Relaxed structures from a DFT study of gaseous SiH2F; name: fluorosilyl radical

They can include metastable forms and fragments. An ion may have rearranged or come apart. Learned potentials proposed many of the starting structures.

The neutral form of SiH2F (1 F, 2 H and 1 Si atoms, doublet), relaxed in ωB97X-D3(BJ):
4
pbc="F F F"
Si -0.121 -0.374 -0.029
H -1.076 0.318 0.879
H -0.167 0.2 -1.401
F 1.363 -0.144 0.551

The cation of SiH2F (1 F, 2 H and 1 Si atoms, charge +1, singlet), relaxed in ωB97X-D3(BJ):
4
pbc="F F F"
Si -0.059 0.008 -0.023
H -1.121 0.166 0.973
H -0.184 0.021 -1.482
F 1.364 -0.195 0.532

The anion of SiH2F (1 F, 2 H and 1 Si atoms, charge -1, singlet), relaxed in ωB97X-D3(BJ):
4
pbc="F F F"
Si -0.145 -0.595 -0.043
H -1.055 0.378 0.75
H -0.153 0.308 -1.304
F 1.353 -0.092 0.597
